Relaxed surfaces of GeLi (I41/amd)

Miller indices refer to the conventional cell with roughly a = 4.0 Å, c = 38.7 Å. A slab's termination, or an adsorbate's site, needn't be the most stable one. Unless it was free, the lattice is the bulk crystal's, which may come from another functional.

A (001) slab (10 Ge and 10 Li atoms), relaxed in r2SCAN with the first 8 atoms held:
20
Lattice="3.9738 0 0 0 3.9738 0 0 0 32.0979" pbc="T T F"
Li 1.987 1.987 13.036
Ge 0 0 13.229
Ge 0 1.987 14.926
Li 1.987 0 15.119
Li 1.987 1.987 16.979
Ge 0 0 17.247
Li 1.987 0 19.052
Ge 0 1.987 19.052
Li 0 1.987 6.973
Ge 1.987 0 7.419
Ge 0 0 9.098
Li 1.987 1.987 9.183
Ge 0 1.987 10.982
Li 1.987 0 11.223
Ge 1.987 1.987 20.84
Li 0 0 21.146
Li 1.987 0 23.025
Ge 0 1.987 23.288
Ge 1.987 1.987 24.898
Li 0 0 25.284

A (1 1 10) slab (50 Ge and 50 Li atoms), relaxed in r2SCAN:
100
Lattice="5.6199 0 0 0 24.358 0 0 0 23.4553" pbc="T T F"
Li 1.78 2.804 6.843
Li 2.435 14.983 6.843
Li 5.568 5.107 6.976
Li 4.273 7.736 7.011
Li 2.467 10.02 6.957
Li 4.266 17.286 6.976
Li 5.562 19.915 7.011
Li 1.748 22.199 6.957
Li 3.148 0.331 7.12
Ge 2.751 5.357 7.103
Li 1.067 12.51 7.12
Ge 1.463 17.536 7.103
Ge 4.649 2.468 7.24
Ge 1.495 7.441 7.155
Ge 5.186 14.647 7.24
Ge 2.72 19.62 7.155
Ge 0.409 0.323 7.328
Ge 5.283 10.349 7.273
Ge 3.806 12.502 7.328
Ge 4.552 22.528 7.273
Ge 5.586 3.572 9.286
Ge 4.124 5.732 9.269
Ge 4.249 15.751 9.286
Ge 0.091 17.911 9.269
Li 2.804 3.324 9.361
Li 1.308 5.86 9.401
Li 5.394 8.227 9.366
Ge 2.561 8.354 9.367
Li 1.411 15.503 9.361
Li 2.907 18.039 9.401
Li 4.44 20.406 9.366
Ge 1.654 20.533 9.367
Ge 1.763 0.691 9.523
Li 4.506 0.956 9.542
Li 3.906 10.646 9.505
Ge 1.079 10.656 9.464
Ge 2.452 12.87 9.523
Li 5.329 13.135 9.542
Li 0.309 22.825 9.505
Ge 3.136 22.834 9.464
Li 4.158 4.141 11.621
Li 2.624 6.465 11.58
Li 0.056 16.32 11.621
Li 1.591 18.644 11.58
Ge 2.827 1.753 11.745
Ge 1.388 3.943 11.711
Ge 5.362 6.718 11.72
Li 1.225 8.937 11.728
Ge 3.97 8.937 11.728
Ge 5.362 11.157 11.735
Ge 1.388 13.932 11.745
Ge 2.827 16.122 11.711
Ge 4.473 18.897 11.72
Ge 0.245 21.116 11.728
Li 2.99 21.116 11.728
Ge 4.473 23.336 11.735
Li 0.056 1.555 11.834
Li 4.158 13.734 11.834
Li 2.624 11.41 11.875
Li 1.591 23.589 11.875
Li 5.329 4.739 13.913
Ge 2.452 5.005 13.932
Li 3.906 7.229 13.95
Li 4.506 16.918 13.913
Ge 1.763 17.184 13.932
Li 0.309 19.408 13.95
Ge 1.079 7.219 13.991
Ge 3.136 19.398 13.991
Li 1.411 2.372 14.095
Ge 2.561 9.52 14.088
Li 5.394 9.648 14.089
Li 1.308 12.015 14.055
Li 2.804 14.551 14.095
Ge 1.654 21.699 14.088
Li 4.44 21.827 14.089
Li 2.907 24.194 14.055
Ge 4.249 2.124 14.169
Ge 4.124 12.143 14.187
Ge 5.586 14.303 14.169
Ge 0.091 24.322 14.187
Ge 3.806 5.373 16.127
Ge 0.409 17.552 16.127
Ge 5.186 3.228 16.215
Ge 5.283 7.526 16.183
Ge 4.649 15.407 16.215
Ge 4.552 19.705 16.183
Li 1.067 5.365 16.336
Ge 1.495 10.434 16.3
Li 3.148 17.544 16.336
Ge 2.72 22.613 16.3
Ge 1.463 0.339 16.352
Li 4.273 10.138 16.444
Ge 2.751 12.518 16.352
Li 5.562 22.317 16.444
Li 4.266 0.589 16.48
Li 2.467 7.855 16.498
Li 5.568 12.768 16.48
Li 1.748 20.034 16.498
Li 2.435 2.892 16.612
Li 1.78 15.071 16.612

A (118) slab (50 Ge and 50 Li atoms), relaxed in r2SCAN:
100
Lattice="5.6199 0 0 2.8099 22.8528 0 0 0 26.0942" pbc="T T F"
Li 1.085 7.5 6.947
Ge 3.839 7.264 7.102
Li 4.009 2.774 7.286
Li 5.368 0.174 7.403
Ge 1.219 2.751 7.404
Li 5.414 5.104 7.422
Ge 2.451 5.187 7.52
Ge 2.614 0.62 7.59
Li 4.294 20.727 7.723
Ge 7.112 20.472 7.889
Li 5.554 18.103 8.006
Ge 2.734 18.379 8.125
Li 7.347 15.792 8.255
Ge 4.571 15.481 8.655
Li 3.039 13.326 8.835
Ge 2.638 8.316 9.041
Li 1.561 10.815 9.03
Ge 5.913 13.35 9.036
Li 5.421 8.506 9.34
Ge 4.375 11.156 9.277
Ge 5.501 3.401 9.559
Li 4.079 5.986 9.602
Ge 1.287 6.182 9.586
Ge 4.051 1.175 9.733
Li 2.666 3.576 9.72
Li 1.215 1.118 9.806
Ge 8.211 21.666 9.919
Li 5.44 21.523 9.996
Ge 4.144 19.043 10.195
Li 6.929 19.188 10.337
Ge 5.593 16.871 10.492
Li 2.793 16.666 10.634
Li 4.424 14.316 11.149
Ge 7.287 14.047 11.155
Ge 3.015 11.821 11.411
Li 5.785 11.839 11.421
Li 4.265 9.398 11.553
Ge 5.531 6.891 11.743
Li 2.736 7.075 11.749
Ge 1.479 9.586 11.724
Li 1.344 4.554 11.893
Ge 2.672 1.984 11.989
Ge 4.171 4.668 12.043
Li 5.514 2.229 12.08
Li 6.931 22.573 12.173
Ge 4.087 22.598 12.283
Li 2.686 20.109 12.395
Ge 5.427 20.345 12.517
Li 4.183 17.759 12.748
Ge 7.032 17.567 12.887
Ge 2.803 15.379 13.207
Li 5.652 15.188 13.346
Ge 4.408 12.602 13.577
Li 7.149 12.838 13.699
Ge 5.748 10.348 13.811
Li 2.904 10.374 13.921
Li 1.511 7.865 14.014
Ge 2.854 5.426 14.051
Ge 4.353 8.109 14.105
Li 5.681 5.54 14.201
Li 4.289 3.019 14.345
Ge 5.546 0.508 14.37
Ge 1.494 3.203 14.352
Li 2.76 0.696 14.541
Li 4.05 21.107 14.673
Ge 6.82 21.126 14.683
Li 5.411 18.631 14.946
Ge 2.547 18.9 14.94
Li 7.041 16.281 15.46
Ge 4.242 16.076 15.602
Li 2.905 13.758 15.757
Ge 5.69 13.904 15.899
Li 4.395 11.424 16.098
Ge 1.624 11.281 16.175
Li 5.81 8.976 16.288
Li 4.359 6.518 16.374
Ge 2.974 8.919 16.361
Ge 5.738 3.912 16.508
Li 2.946 4.108 16.492
Ge 1.524 6.693 16.535
Li 1.604 1.588 16.754
Ge 5.459 21.791 16.818
Ge 4.387 1.778 17.053
Ge 3.921 19.597 17.058
Li 8.274 22.132 17.064
Li 6.796 19.62 17.259
Ge 5.264 17.466 17.439
Li 2.488 17.155 17.839
Ge 7.101 14.567 17.969
Li 4.281 14.844 18.088
Ge 2.722 12.475 18.205
Li 5.541 12.22 18.371
Ge 4.411 9.474 18.505
Ge 4.574 4.907 18.574
Li 1.611 4.99 18.673
Ge 5.806 7.343 18.69
Li 1.657 9.92 18.691
Li 3.016 7.32 18.808
Ge 3.186 2.83 18.992
Li 0.32 2.594 19.147

A (116) slab (40 Ge and 40 Li atoms), relaxed in r2SCAN:
80
Lattice="5.6199 0 0 0 21.6097 0 0 0 23.9283" pbc="T T F"
Li 0.264 0.469 6.866
Li 1.141 11.274 6.866
Ge 3.145 0.257 7.073
Ge 3.88 11.062 7.073
Li 5.449 8.953 7.727
Li 1.575 19.758 7.727
Ge 2.494 9.059 7.77
Ge 4.531 19.864 7.77
Li 4.073 6.619 7.956
Li 2.952 17.424 7.956
Ge 1.275 6.595 8.088
Ge 0.13 17.4 8.088
Li 5.47 4.049 8.507
Li 1.554 14.854 8.507
Ge 2.694 4.538 8.598
Ge 4.33 15.343 8.598
Ge 4.367 1.593 8.853
Ge 2.658 12.397 8.853
Li 1.566 1.794 9.061
Li 5.459 12.599 9.061
Li 4.109 10.164 9.713
Ge 1.34 10.334 9.664
Li 2.916 20.969 9.713
Ge 0.065 21.139 9.664
Ge 5.496 7.595 10.143
Ge 1.529 18.4 10.143
Li 2.702 7.771 10.189
Li 4.323 18.576 10.189
Li 1.311 5.39 10.69
Ge 4.132 5.392 10.657
Li 0.094 16.195 10.69
Ge 2.893 16.197 10.657
Li 2.844 2.932 11.053
Li 4.181 13.737 11.053
Ge 5.609 3.103 11.229
Ge 1.415 13.908 11.229
Ge 1.419 0.505 11.694
Li 4.228 0.64 11.706
Ge 5.606 11.31 11.694
Li 2.797 11.445 11.706
Li 1.418 8.912 12.223
Ge 4.229 9.048 12.235
Li 5.607 19.717 12.223
Ge 2.796 19.852 12.235
Ge 2.8 6.449 12.699
Ge 4.225 17.254 12.699
Li 0.034 6.621 12.875
Li 1.371 17.425 12.875
Li 4.121 4.162 13.238
Li 2.904 14.967 13.238
Ge 1.322 4.16 13.271
Ge 0.083 14.965 13.271
Li 5.512 1.782 13.74
Li 1.513 12.586 13.74
Ge 2.686 1.957 13.786
Ge 4.339 12.762 13.786
Li 0.106 10.193 14.216
Li 1.299 20.998 14.216
Ge 2.875 10.023 14.265
Ge 4.15 20.828 14.265
Li 4.376 7.758 14.867
Li 2.649 18.563 14.867
Ge 1.557 7.96 15.075
Ge 5.468 18.765 15.075
Ge 5.504 5.014 15.33
Ge 1.52 15.819 15.33
Li 2.661 5.503 15.421
Li 4.364 16.308 15.421
Ge 4.084 2.957 15.84
Ge 2.94 13.762 15.84
Li 1.263 2.933 15.972
Li 0.142 13.738 15.972
Ge 5.304 0.493 16.158
Li 2.64 0.599 16.201
Ge 1.721 11.298 16.158
Li 4.385 11.404 16.201
Ge 0.335 9.295 16.856
Ge 1.07 20.1 16.856
Li 3.074 9.083 17.062
Li 3.95 19.888 17.062
